Relaxed structures: Fm-3m Co2FeAl(100) on F-43m AlSb(100)

5 cells of Co2FeAl(100) on 4 of AlSb(100), with [031] along [01-1]; the film is strained by −2.3% and −2.3% in the plane and +2.5% along its normal. The learned potential PET-MAD placed the film on the substrate, for up to three pairs of terminations. DFT then relaxed up to 6 Å on each side of the interface, with the rest of the substrate held and the rest of the film rigid, and the same atoms of each slab alone.

The interface (57 Al, 50 Co, 25 Fe and 32 Sb atoms), relaxed in r2SCAN+rVV10:
164
Lattice="0 8.7189 0 -8.7189 0 0 0 0 51.84" pbc="T T F"
Sb -2.275 0.003 6.772
Sb -6.635 4.363 6.772
Al -2.163 1.557 8.78
Al -6.527 2.814 8.786
Al -6.522 5.917 8.78
Al -2.167 7.173 8.786
Sb -8.706 2.181 10.182
Sb -4.342 2.196 10.175
Sb -4.346 6.54 10.182
Sb -8.702 6.556 10.175
Al -8.699 0.006 11.738
Al -4.381 0.01 11.727
Al -4.339 4.366 11.738
Al -0.022 4.369 11.727
Sb -6.539 0 13.266
Sb -2.18 0 13.266
Sb -6.539 4.359 13.266
Sb -2.18 4.359 13.266
Al -6.539 2.18 14.808
Al -2.18 2.18 14.808
Al -6.539 6.539 14.808
Al -2.18 6.539 14.808
Sb -4.359 2.18 16.349
Sb 0 2.18 16.349
Sb -4.359 6.539 16.349
Sb 0 6.539 16.349
Al -4.359 0 17.89
Al 0 0 17.89
Al -4.359 4.359 17.89
Al 0 4.359 17.89
Sb -6.539 0 19.432
Sb -2.18 0 19.432
Sb -6.539 4.359 19.432
Sb -2.18 4.359 19.432
Al -6.539 2.18 20.973
Al -2.18 2.18 20.973
Al -6.539 6.539 20.973
Al -2.18 6.539 20.973
Sb -4.359 2.18 22.514
Sb 0 2.18 22.514
Sb -4.359 6.539 22.514
Sb 0 6.539 22.514
Al -4.359 0 24.055
Al 0 0 24.055
Al -4.359 4.359 24.055
Al 0 4.359 24.055
Sb -6.539 0 25.597
Sb -2.18 0 25.597
Sb -6.539 4.359 25.597
Sb -2.18 4.359 25.597
Al -6.337 2.158 27.149
Al -2.378 2.201 27.151
Al -1.984 6.52 27.156
Al -6.74 6.562 27.152
Sb -8.715 2.214 28.25
Sb -4.363 6.557 28.266
Sb -4.362 2.197 29.051
Sb -8.715 6.56 29.055
Sb -6.554 0.031 30.146
Sb -2.192 4.389 30.095
Al -0.705 0.661 30.279
Al -8.062 3.772 30.298
Al -5.051 5.005 30.304
Al -3.667 8.156 30.265
Co -8.38 7.702 31.646
Co -4.734 1.086 31.653
Co -7.456 1.792 31.717
Co -1.309 2.65 31.727
Co -3.974 3.336 31.654
Co -0.408 5.449 31.657
Co -3.082 6.147 31.712
Co -5.638 7.001 31.714
Co -2.191 0.045 31.887
Co -6.556 4.393 31.888
Fe -6.553 0.038 33.153
Al -0.419 0.891 33.183
Fe -3.037 1.789 33.236
Al -5.706 2.649 33.227
Fe -8.322 3.537 33.166
Al -2.194 4.401 33.17
Fe -4.784 5.259 33.164
Al -7.396 6.148 33.224
Fe -1.354 7.008 33.23
Al -3.964 7.905 33.18
Co -2.193 0.04 34.649
Co -4.817 0.912 34.631
Co -7.437 1.778 34.631
Co -1.318 2.659 34.639
Co -3.934 3.535 34.641
Co -6.552 4.4 34.649
Co -0.453 5.266 34.637
Co -3.069 6.139 34.638
Co -5.668 7.019 34.63
Co -8.29 7.885 34.631
Al -6.553 0.039 36.077
Fe -0.451 0.913 36.085
Al -3.068 1.784 36.085
Fe -5.682 2.656 36.082
Al -8.293 3.529 36.083
Fe -2.193 4.4 36.08
Al -4.812 5.271 36.085
Fe -7.424 6.143 36.082
Al -1.32 7.014 36.085
Fe -3.936 7.887 36.085
Co -2.194 0.041 37.526
Co -4.809 0.913 37.526
Co -7.425 1.784 37.526
Co -1.322 2.656 37.526
Co -3.937 3.528 37.526
Co -6.553 4.4 37.526
Co -0.45 5.272 37.526
Co -3.066 6.144 37.526
Co -5.681 7.016 37.526
Co -8.297 7.888 37.526
Fe -6.553 0.041 38.973
Al -0.45 0.913 38.973
Fe -3.066 1.784 38.973
Al -5.681 2.656 38.973
Fe -8.297 3.528 38.973
Al -2.194 4.4 38.973
Fe -4.809 5.272 38.973
Al -7.425 6.144 38.973
Fe -1.322 7.016 38.973
Al -3.937 7.888 38.973
Co -2.194 0.041 40.419
Co -4.809 0.913 40.419
Co -7.425 1.784 40.419
Co -1.322 2.656 40.419
Co -3.937 3.528 40.419
Co -6.553 4.4 40.419
Co -0.45 5.272 40.419
Co -3.066 6.144 40.419
Co -5.681 7.016 40.419
Co -8.297 7.888 40.419
Al -6.553 0.041 41.866
Fe -0.45 0.913 41.866
Al -3.066 1.784 41.866
Fe -5.681 2.656 41.866
Al -8.297 3.528 41.866
Fe -2.194 4.4 41.866
Al -4.809 5.272 41.866
Fe -7.425 6.144 41.866
Al -1.322 7.016 41.866
Fe -3.937 7.888 41.866
Co -2.194 0.041 43.312
Co -4.809 0.913 43.312
Co -7.425 1.784 43.312
Co -1.322 2.656 43.312
Co -3.937 3.528 43.312
Co -6.553 4.4 43.312
Co -0.45 5.272 43.312
Co -3.066 6.144 43.312
Co -5.681 7.016 43.312
Co -8.297 7.888 43.312
Fe -6.553 0.041 44.759
Al -0.45 0.913 44.759
Fe -3.066 1.784 44.759
Al -5.681 2.656 44.759
Fe -8.297 3.528 44.759
Al -2.194 4.4 44.759
Fe -4.809 5.272 44.759
Al -7.425 6.144 44.759
Fe -1.322 7.016 44.759
Al -3.937 7.888 44.759

The strained slab of Fm-3m Co2FeAl(100) alone (25 Al, 50 Co and 25 Fe atoms), relaxed in r2SCAN+rVV10:
100
Lattice="0 8.7189 0 -8.7189 0 0 0 0 26.88" pbc="T T F"
Co -5.001 0.587 6.822
Co -7.617 1.459 6.822
Co -1.514 2.331 6.822
Co -4.129 3.203 6.821
Co -6.745 4.075 6.822
Co -0.642 4.947 6.821
Co -3.257 5.819 6.822
Co -5.873 6.691 6.821
Co -8.489 7.562 6.822
Co -2.385 8.434 6.821
Al -0.642 0.587 8.366
Fe -3.257 1.459 8.415
Al -5.873 2.331 8.366
Fe -8.489 3.203 8.415
Al -2.385 4.075 8.366
Fe -5.001 4.947 8.415
Al -7.617 5.819 8.366
Fe -1.513 6.691 8.415
Al -4.129 7.563 8.366
Fe -6.745 8.434 8.415
Co -5.001 0.587 9.821
Co -7.617 1.459 9.821
Co -1.513 2.331 9.821
Co -4.129 3.203 9.821
Co -6.745 4.075 9.821
Co -0.642 4.947 9.821
Co -3.257 5.819 9.821
Co -5.873 6.691 9.821
Co -8.489 7.562 9.821
Co -2.385 8.434 9.821
Fe -0.642 0.587 11.283
Al -3.257 1.459 11.285
Fe -5.873 2.331 11.283
Al -8.489 3.203 11.285
Fe -2.385 4.075 11.283
Al -5.001 4.947 11.285
Fe -7.617 5.819 11.283
Al -1.514 6.691 11.285
Fe -4.129 7.562 11.283
Al -6.745 8.434 11.285
Co -5.001 0.587 12.717
Co -7.617 1.459 12.717
Co -1.514 2.331 12.717
Co -4.129 3.203 12.717
Co -6.745 4.075 12.717
Co -0.642 4.947 12.717
Co -3.257 5.819 12.717
Co -5.873 6.691 12.717
Co -8.489 7.562 12.717
Co -2.385 8.434 12.717
Al -0.642 0.587 14.163
Fe -3.257 1.459 14.163
Al -5.873 2.331 14.163
Fe -8.489 3.203 14.163
Al -2.385 4.075 14.163
Fe -5.001 4.947 14.163
Al -7.617 5.819 14.163
Fe -1.514 6.691 14.163
Al -4.129 7.562 14.163
Fe -6.745 8.434 14.163
Co -5.001 0.587 15.61
Co -7.617 1.459 15.61
Co -1.514 2.331 15.61
Co -4.129 3.203 15.61
Co -6.745 4.075 15.61
Co -0.642 4.947 15.61
Co -3.257 5.819 15.61
Co -5.873 6.691 15.61
Co -8.489 7.562 15.61
Co -2.385 8.434 15.61
Fe -0.642 0.587 17.056
Al -3.257 1.459 17.056
Fe -5.873 2.331 17.056
Al -8.489 3.203 17.056
Fe -2.385 4.075 17.056
Al -5.001 4.947 17.056
Fe -7.617 5.819 17.056
Al -1.514 6.691 17.056
Fe -4.129 7.562 17.056
Al -6.745 8.434 17.056
Co -5.001 0.587 18.503
Co -7.617 1.459 18.503
Co -1.514 2.331 18.503
Co -4.129 3.203 18.503
Co -6.745 4.075 18.503
Co -0.642 4.947 18.503
Co -3.257 5.819 18.503
Co -5.873 6.691 18.503
Co -8.489 7.562 18.503
Co -2.385 8.434 18.503
Al -0.642 0.587 19.949
Fe -3.257 1.459 19.949
Al -5.873 2.331 19.949
Fe -8.489 3.203 19.949
Al -2.385 4.075 19.949
Fe -5.001 4.947 19.949
Al -7.617 5.819 19.949
Fe -1.514 6.691 19.949
Al -4.129 7.562 19.949
Fe -6.745 8.434 19.949

The interface (57 Al, 50 Co, 25 Fe and 32 Sb atoms), relaxed in r2SCAN+rVV10:
164
Lattice="0 8.7189 0 -8.7189 0 0 0 0 50.4" pbc="T T F"
Sb -6.259 0.012 6.895
Sb -2.444 0.012 6.889
Sb -6.804 4.372 6.889
Sb -1.899 4.371 6.895
Al -8.712 0.039 7.627
Al -4.352 4.399 7.627
Al -6.523 2.194 8.475
Al -2.176 2.189 8.475
Al -6.535 6.549 8.475
Al -2.163 6.553 8.475
Sb -8.709 2.143 10.067
Sb -4.35 2.217 10.073
Sb -4.349 6.503 10.067
Sb -8.709 6.577 10.073
Al -4.359 0 11.605
Al 0 0 11.605
Al -4.359 4.359 11.605
Al 0 4.359 11.605
Sb -6.539 0 13.146
Sb -2.18 0 13.146
Sb -6.539 4.359 13.146
Sb -2.18 4.359 13.146
Al -6.539 2.18 14.688
Al -2.18 2.18 14.688
Al -6.539 6.539 14.688
Al -2.18 6.539 14.688
Sb -4.359 2.18 16.229
Sb 0 2.18 16.229
Sb -4.359 6.539 16.229
Sb 0 6.539 16.229
Al -4.359 0 17.77
Al 0 0 17.77
Al -4.359 4.359 17.77
Al 0 4.359 17.77
Sb -6.539 0 19.312
Sb -2.18 0 19.312
Sb -6.539 4.359 19.312
Sb -2.18 4.359 19.312
Al -6.539 2.18 20.853
Al -2.18 2.18 20.853
Al -6.539 6.539 20.853
Al -2.18 6.539 20.853
Sb -4.359 2.18 22.394
Sb 0 2.18 22.394
Sb -4.359 6.539 22.394
Sb 0 6.539 22.394
Al -4.359 0 23.935
Al 0 0 23.935
Al -4.359 4.359 23.935
Al 0 4.359 23.935
Sb -2.166 4.468 25.421
Sb -6.524 0.082 25.45
Sb -6.555 4.283 25.542
Sb -2.192 8.646 25.529
Al -2.273 2.247 26.85
Al -6.595 6.583 26.911
Al -2.009 6.495 27.23
Al -6.42 2.125 27.255
Sb -0.125 2.224 28.388
Sb -4.396 6.564 28.401
Sb -4.074 3.215 28.695
Sb -8.394 7.574 28.772
Al -0.603 4.899 29.114
Al -4.936 0.536 29.154
Co -0.656 0.652 30.386
Co -5.936 2.458 30.354
Co -5.008 4.963 30.386
Co -1.533 6.778 30.41
Co -3.112 1.573 30.47
Co -2.388 4.147 30.529
Co -7.492 5.852 30.484
Co -6.761 8.581 30.535
Co -8.367 3.29 30.562
Co -4.048 7.63 30.574
Fe -4.951 0.694 31.889
Fe -1.451 2.431 31.913
Fe -6.683 4.161 31.939
Al -0.598 5.05 31.913
Fe -3.196 5.888 31.909
Al -5.809 6.794 31.918
Fe -8.461 7.636 31.901
Al -2.331 8.519 31.931
Al -7.571 1.547 31.963
Al -4.115 3.269 31.95
Co -0.595 0.667 33.368
Co -3.21 1.551 33.367
Co -5.827 2.419 33.388
Co -8.44 3.3 33.377
Co -2.335 4.157 33.373
Co -4.946 5.04 33.371
Co -7.57 5.916 33.361
Co -1.467 6.774 33.371
Co -4.081 7.656 33.368
Co -6.698 8.519 33.368
Al -4.951 0.675 34.809
Fe -7.57 1.549 34.813
Al -1.463 2.418 34.811
Fe -4.077 3.295 34.814
Al -6.697 4.173 34.815
Fe -0.594 5.038 34.81
Al -3.209 5.911 34.812
Fe -5.824 6.783 34.808
Al -8.441 7.651 34.809
Fe -2.338 8.524 34.809
Co -0.593 0.68 36.254
Co -3.209 1.552 36.254
Co -5.824 2.424 36.254
Co -8.44 3.295 36.254
Co -2.337 4.167 36.254
Co -4.952 5.039 36.254
Co -7.568 5.911 36.254
Co -1.465 6.783 36.254
Co -4.08 7.655 36.254
Co -6.696 8.527 36.254
Fe -4.952 0.68 37.701
Al -7.568 1.552 37.701
Fe -1.465 2.424 37.701
Al -4.08 3.295 37.701
Fe -6.696 4.167 37.701
Al -0.593 5.039 37.701
Fe -3.209 5.911 37.701
Al -5.824 6.783 37.701
Fe -8.44 7.655 37.701
Al -2.337 8.527 37.701
Co -0.593 0.68 39.147
Co -3.209 1.552 39.147
Co -5.824 2.424 39.147
Co -8.44 3.295 39.147
Co -2.337 4.167 39.147
Co -4.952 5.039 39.147
Co -7.568 5.911 39.147
Co -1.465 6.783 39.147
Co -4.08 7.655 39.147
Co -6.696 8.527 39.147
Al -4.952 0.68 40.594
Fe -7.568 1.552 40.594
Al -1.465 2.424 40.594
Fe -4.08 3.295 40.594
Al -6.696 4.167 40.594
Fe -0.593 5.039 40.594
Al -3.209 5.911 40.594
Fe -5.824 6.783 40.594
Al -8.44 7.655 40.594
Fe -2.337 8.527 40.594
Co -0.593 0.68 42.04
Co -3.209 1.552 42.04
Co -5.824 2.424 42.04
Co -8.44 3.295 42.04
Co -2.337 4.167 42.04
Co -4.952 5.039 42.04
Co -7.568 5.911 42.04
Co -1.465 6.783 42.04
Co -4.08 7.655 42.04
Co -6.696 8.527 42.04
Fe -4.952 0.68 43.487
Al -7.568 1.552 43.487
Fe -1.465 2.424 43.487
Al -4.08 3.295 43.487
Fe -6.696 4.167 43.487
Al -0.593 5.039 43.487
Fe -3.209 5.911 43.487
Al -5.824 6.783 43.487
Fe -8.44 7.655 43.487
Al -2.337 8.527 43.487

The interface (57 Al, 50 Co, 25 Fe and 32 Sb atoms), relaxed in r2SCAN+rVV10:
164
Lattice="0 8.7189 0 -8.7189 0 0 0 0 51.84" pbc="T T F"
Sb -2.275 0.003 6.594
Sb -6.635 4.363 6.594
Al -2.163 1.557 8.602
Al -6.527 2.814 8.608
Al -6.522 5.917 8.602
Al -2.167 7.173 8.608
Sb -8.706 2.181 10.003
Sb -4.342 2.196 9.997
Sb -4.346 6.54 10.003
Sb -8.702 6.556 9.997
Al -4.381 0.01 11.548
Al -0.022 4.369 11.548
Al -8.699 0.006 11.56
Al -4.339 4.366 11.56
Sb -6.539 0 13.088
Sb -2.18 0 13.088
Sb -6.539 4.359 13.088
Sb -2.18 4.359 13.088
Al -6.539 2.18 14.629
Al -2.18 2.18 14.629
Al -6.539 6.539 14.629
Al -2.18 6.539 14.629
Sb -4.359 2.18 16.171
Sb 0 2.18 16.171
Sb -4.359 6.539 16.171
Sb 0 6.539 16.171
Al -4.359 0 17.712
Al 0 0 17.712
Al -4.359 4.359 17.712
Al 0 4.359 17.712
Sb -6.539 0 19.253
Sb -2.18 0 19.253
Sb -6.539 4.359 19.253
Sb -2.18 4.359 19.253
Al -6.539 2.18 20.795
Al -2.18 2.18 20.795
Al -6.539 6.539 20.795
Al -2.18 6.539 20.795
Sb -4.359 2.18 22.336
Sb 0 2.18 22.336
Sb -4.359 6.539 22.336
Sb 0 6.539 22.336
Al -4.359 0 23.877
Al 0 0 23.877
Al -4.359 4.359 23.877
Al 0 4.359 23.877
Sb -6.539 0 25.419
Sb -2.18 0 25.419
Sb -6.539 4.359 25.419
Sb -2.18 4.359 25.419
Al -6.553 2.135 26.965
Al -2.169 2.23 26.966
Al -2.19 6.489 26.965
Al -6.525 6.584 26.965
Sb -4.363 2.288 28.48
Sb -8.715 6.432 28.48
Sb -0.005 2.091 28.554
Sb -4.354 6.628 28.553
Al -3.696 0.16 30.06
Al -7.991 4.271 30.071
Al -5.087 4.449 30.072
Al -0.663 8.559 30.06
Sb -2.18 4.356 30.627
Sb -6.539 8.716 30.601
Fe -6.539 4.356 32.305
Al -2.18 8.715 32.311
Al -7.398 1.806 32.415
Al -4.004 3.412 32.418
Al -0.356 5.299 32.419
Al -5.681 6.905 32.415
Fe -4.726 0.823 32.456
Fe -1.295 2.571 32.497
Fe -3.066 6.14 32.497
Fe -8.354 7.889 32.456
Co -3.047 1.728 33.848
Co -8.28 3.497 33.84
Co -2.18 4.356 33.788
Co -4.798 5.214 33.84
Co -1.313 6.983 33.848
Co -6.539 8.715 33.828
Co -0.447 0.877 33.858
Co -5.683 2.618 33.852
Co -7.396 6.094 33.852
Co -3.913 7.835 33.857
Al -4.801 0.869 35.327
Fe -7.409 1.741 35.328
Al -1.309 2.626 35.338
Fe -3.921 3.486 35.327
Al -6.54 4.356 35.333
Fe -0.439 5.225 35.327
Al -3.051 6.085 35.338
Fe -5.67 6.97 35.328
Al -8.278 7.842 35.327
Fe -2.18 8.715 35.345
Co -0.436 0.872 36.769
Co -3.052 1.741 36.769
Co -5.665 2.613 36.765
Co -8.285 3.485 36.771
Co -2.18 4.356 36.783
Co -4.795 5.226 36.77
Co -7.415 6.098 36.765
Co -1.308 6.97 36.769
Co -3.924 7.839 36.769
Co -6.54 8.715 36.771
Fe -4.796 0.868 38.226
Al -7.411 1.74 38.226
Fe -1.308 2.612 38.226
Al -3.924 3.484 38.226
Fe -6.54 4.356 38.226
Al -0.436 5.227 38.226
Fe -3.052 6.099 38.226
Al -5.668 6.971 38.226
Fe -8.283 7.843 38.226
Al -2.18 8.715 38.226
Co -0.436 0.868 39.672
Co -3.052 1.74 39.672
Co -5.668 2.612 39.672
Co -8.283 3.484 39.672
Co -2.18 4.356 39.672
Co -4.796 5.227 39.672
Co -7.411 6.099 39.672
Co -1.308 6.971 39.672
Co -3.924 7.843 39.672
Co -6.54 8.715 39.672
Al -4.796 0.868 41.119
Fe -7.411 1.74 41.119
Al -1.308 2.612 41.119
Fe -3.924 3.484 41.119
Al -6.54 4.356 41.119
Fe -0.436 5.227 41.119
Al -3.052 6.099 41.119
Fe -5.668 6.971 41.119
Al -8.283 7.843 41.119
Fe -2.18 8.715 41.119
Co -0.436 0.868 42.565
Co -3.052 1.74 42.565
Co -5.668 2.612 42.565
Co -8.283 3.484 42.565
Co -2.18 4.356 42.565
Co -4.796 5.227 42.565
Co -7.411 6.099 42.565
Co -1.308 6.971 42.565
Co -3.924 7.843 42.565
Co -6.54 8.715 42.565
Fe -4.796 0.868 44.012
Al -7.411 1.74 44.012
Fe -1.308 2.612 44.012
Al -3.924 3.484 44.012
Fe -6.54 4.356 44.012
Al -0.436 5.227 44.012
Fe -3.052 6.099 44.012
Al -5.668 6.971 44.012
Fe -8.283 7.843 44.012
Al -2.18 8.715 44.012
Co -0.436 0.868 45.458
Co -3.052 1.74 45.458
Co -5.668 2.612 45.458
Co -8.283 3.484 45.458
Co -2.18 4.356 45.458
Co -4.796 5.227 45.458
Co -7.411 6.099 45.458
Co -1.308 6.971 45.458
Co -3.924 7.843 45.458
Co -6.54 8.715 45.458

The strained slab of Fm-3m Co2FeAl(100) alone (25 Al, 50 Co and 25 Fe atoms), relaxed in r2SCAN+rVV10:
100
Lattice="0 8.7189 0 -8.7189 0 0 0 0 26.88" pbc="T T F"
Al -7.411 1.739 6.875
Al -3.924 3.482 6.875
Al -0.436 5.226 6.875
Al -5.668 6.97 6.875
Al -2.18 8.714 6.875
Fe -4.796 0.866 7
Fe -1.308 2.61 7
Fe -6.54 4.354 7
Fe -3.052 6.098 7
Fe -8.284 7.841 7
Co -0.436 0.866 8.315
Co -3.052 1.738 8.315
Co -5.668 2.61 8.315
Co -8.284 3.482 8.315
Co -2.18 4.354 8.315
Co -4.796 5.226 8.315
Co -7.411 6.098 8.315
Co -1.308 6.97 8.315
Co -3.924 7.841 8.315
Co -6.54 8.714 8.315
Al -4.796 0.866 9.824
Fe -7.411 1.738 9.827
Al -1.308 2.61 9.824
Fe -3.924 3.482 9.827
Al -6.54 4.354 9.824
Fe -0.436 5.226 9.827
Al -3.052 6.098 9.824
Fe -5.668 6.97 9.827
Al -8.283 7.841 9.824
Fe -2.18 8.713 9.827
Co -0.436 0.866 11.258
Co -3.052 1.738 11.258
Co -5.668 2.61 11.258
Co -8.283 3.482 11.258
Co -2.18 4.354 11.258
Co -4.796 5.226 11.258
Co -7.411 6.098 11.258
Co -1.308 6.97 11.258
Co -3.924 7.841 11.258
Co -6.54 8.713 11.258
Fe -4.796 0.866 12.717
Al -7.411 1.738 12.717
Fe -1.308 2.61 12.717
Al -3.924 3.482 12.717
Fe -6.54 4.354 12.717
Al -0.436 5.226 12.717
Fe -3.052 6.098 12.717
Al -5.668 6.97 12.717
Fe -8.283 7.841 12.717
Al -2.18 8.713 12.717
Co -0.436 0.866 14.163
Co -3.052 1.738 14.163
Co -5.668 2.61 14.163
Co -8.283 3.482 14.163
Co -2.18 4.354 14.163
Co -4.796 5.226 14.163
Co -7.411 6.098 14.163
Co -1.308 6.97 14.163
Co -3.924 7.841 14.163
Co -6.54 8.713 14.163
Al -4.796 0.866 15.61
Fe -7.411 1.738 15.61
Al -1.308 2.61 15.61
Fe -3.924 3.482 15.61
Al -6.54 4.354 15.61
Fe -0.436 5.226 15.61
Al -3.052 6.098 15.61
Fe -5.668 6.97 15.61
Al -8.283 7.841 15.61
Fe -2.18 8.713 15.61
Co -0.436 0.866 17.056
Co -3.052 1.738 17.056
Co -5.668 2.61 17.056
Co -8.283 3.482 17.056
Co -2.18 4.354 17.056
Co -4.796 5.226 17.056
Co -7.411 6.098 17.056
Co -1.308 6.97 17.056
Co -3.924 7.841 17.056
Co -6.54 8.713 17.056
Fe -4.796 0.866 18.503
Al -7.411 1.738 18.503
Fe -1.308 2.61 18.503
Al -3.924 3.482 18.503
Fe -6.54 4.354 18.503
Al -0.436 5.226 18.503
Fe -3.052 6.098 18.503
Al -5.668 6.97 18.503
Fe -8.283 7.841 18.503
Al -2.18 8.713 18.503
Co -0.436 0.866 19.949
Co -3.052 1.738 19.949
Co -5.668 2.61 19.949
Co -8.283 3.482 19.949
Co -2.18 4.354 19.949
Co -4.796 5.226 19.949
Co -7.411 6.098 19.949
Co -1.308 6.97 19.949
Co -3.924 7.841 19.949
Co -6.54 8.713 19.949
